Relaxed surfaces of Sr2BiSbO6 (R-3)

Miller indices refer to the conventional cell with roughly a = 6.0 Å, c = 14.3 Å. A slab's termination, or an adsorbate's site, needn't be the most stable one. Unless it was free, the lattice is the bulk crystal's, which may come from another functional.

A (01-12) slab (2 Bi, 12 O, 2 Sb and 4 Sr atoms), relaxed in r2SCAN with the first 10 atoms held:
20
Lattice="5.8716 0 0 0 6.0049 0 0 0 22.2807" pbc="T T F"
O 1.261 1.596 8.283
O 4.355 1.083 8.399
Sb 0.135 0 8.7
Bi 3.071 3.002 8.7
O 1.786 4.922 9
O 4.88 4.409 9.116
O 0.116 0.513 10.63
Sr 3.238 0 10.725
Sr 0.102 3.002 10.872
O 3.224 2.489 10.966
O 3.347 3.485 6.544
Sr 5.758 3.142 6.837
O 0.259 5.516 6.775
Sr 2.839 5.845 6.847
O 1.767 4.507 12.345
O 4.485 4.49 12.436
Sb 3.107 3.075 12.746
Bi 0.187 0.164 12.963
O 1.624 1.843 13.074
O 4.511 1.793 13.229

A (01-12) slab (2 Bi, 12 O, 2 Sb and 4 Sr atoms), relaxed in r2SCAN with the first 6 atoms held:
20
Lattice="5.8716 0 0 0 6.0049 0 0 0 22.2807" pbc="T T F"
O 4.511 1.793 6.548
O 1.624 1.843 6.703
Bi 0.187 0.164 6.814
Sb 3.107 3.075 7.031
O 4.485 4.49 7.341
O 1.767 4.507 7.431
Sr 0.136 3.075 8.767
Sr 3.229 0.063 8.887
O 3.217 2.526 8.873
O 0.034 0.524 8.958
O 4.97 4.445 10.704
O 1.843 5.166 10.746
Sb 0.117 0.122 11.025
Bi 2.995 3.091 11.083
O 4.297 1.134 11.31
O 1.088 1.849 11.29
Sr 5.72 3.306 12.894
Sr 2.841 5.944 12.915
O 0.296 5.71 12.963
O 3.299 3.579 13.246

A (01-12) slab with H added as an adsorbate (2 Bi, 1 H, 12 O, 2 Sb and 4 Sr atoms, net moment 1 μB), relaxed in r2SCAN with the first 6 atoms held:
21
Lattice="5.8716 0 0 0 6.0049 0 0 0 22.2807" pbc="T T F"
O 3.347 3.485 6.548
Sr 5.758 3.142 6.841
O 0.259 5.516 6.779
Sr 2.839 5.845 6.85
O 1.261 1.596 8.287
O 4.355 1.083 8.402
Bi 3.056 3.003 8.68
Sb 0.142 5.99 8.693
O 4.967 4.327 9.002
O 1.854 4.989 8.982
O 0.021 0.389 10.724
Sr 3.31 0.023 10.803
Sr 0.173 2.951 10.841
O 3.618 2.466 10.962
O 1.805 4.446 12.064
O 4.602 4.433 12.445
O 1.676 1.638 12.558
Sb 3.116 3.054 12.738
Bi 0.382 5.888 12.892
O 4.477 1.495 13.422
H 3.986 1.037 14.115

A (01-12) slab with H added as an adsorbate (2 Bi, 1 H, 12 O, 2 Sb and 4 Sr atoms, net moment 1 μB), relaxed in r2SCAN with the first 6 atoms held:
21
Lattice="5.8716 0 0 0 6.0049 0 0 0 22.2807" pbc="T T F"
O 4.511 1.793 6.548
O 1.624 1.843 6.703
Bi 0.187 0.164 6.814
Sb 3.107 3.075 7.031
O 4.485 4.49 7.341
O 1.767 4.507 7.431
Sr 0.156 3.084 8.583
Sr 3.179 0.053 8.69
O 3.195 2.521 8.979
O 0.037 0.579 9.087
O 1.916 5.037 10.674
O 4.989 4.446 10.799
Sb 0.215 0.097 11.021
Bi 3.094 3.055 10.964
O 1.372 1.707 11.429
O 4.514 1.268 11.508
Sr 5.838 3.219 12.846
Sr 2.944 5.925 12.797
O 0.466 5.6 12.944
O 3.494 3.644 13.78
H 3.35 3.519 14.724

A (01-12) slab with H added as an adsorbate (2 Bi, 1 H, 12 O, 2 Sb and 4 Sr atoms, net moment 1 μB), relaxed in r2SCAN with the first 6 atoms held:
21
Lattice="5.8716 0 0 0 6.0049 0 0 0 22.2807" pbc="T T F"
O 3.347 3.485 6.548
Sr 5.758 3.142 6.841
O 0.259 5.516 6.779
Sr 2.839 5.845 6.85
O 1.261 1.596 8.287
O 4.355 1.083 8.402
Bi 3.037 3.004 8.679
Sb 0.144 5.987 8.691
O 4.975 4.32 9.005
O 1.863 5.016 8.985
O 0.013 0.375 10.737
Sr 3.331 0.009 10.818
Sr 0.143 2.931 10.856
O 3.549 2.454 10.951
O 1.808 4.452 12.035
O 4.612 4.361 12.469
O 1.581 1.699 12.622
Sb 3.081 3.039 12.737
Bi 0.376 5.869 12.887
O 4.336 1.342 13.309
H 3.865 0.905 14.028

A (01-12) slab (2 Bi, 12 O, 2 Sb and 4 Sr atoms), relaxed in r2SCAN with the first 6 atoms held:
20
Lattice="5.8716 0 0 0 6.0049 0 0 0 22.2807" pbc="T T F"
O 3.347 3.485 6.548
Sr 5.758 3.142 6.841
O 0.259 5.516 6.779
Sr 2.839 5.845 6.85
O 1.261 1.596 8.287
O 4.355 1.083 8.402
Bi 3.039 2.998 8.66
Sb 0.133 5.998 8.704
O 4.979 4.332 9.036
O 1.838 5.014 9.046
O 0.05 0.411 10.788
O 3.598 2.456 10.831
Sr 3.233 5.996 10.894
Sr 0.208 3.024 10.953
O 1.854 4.342 12.378
O 4.557 4.446 12.484
Sb 3.239 2.971 12.631
O 1.822 1.609 12.661
Bi 0.214 0.109 12.975
O 4.596 1.755 13.318
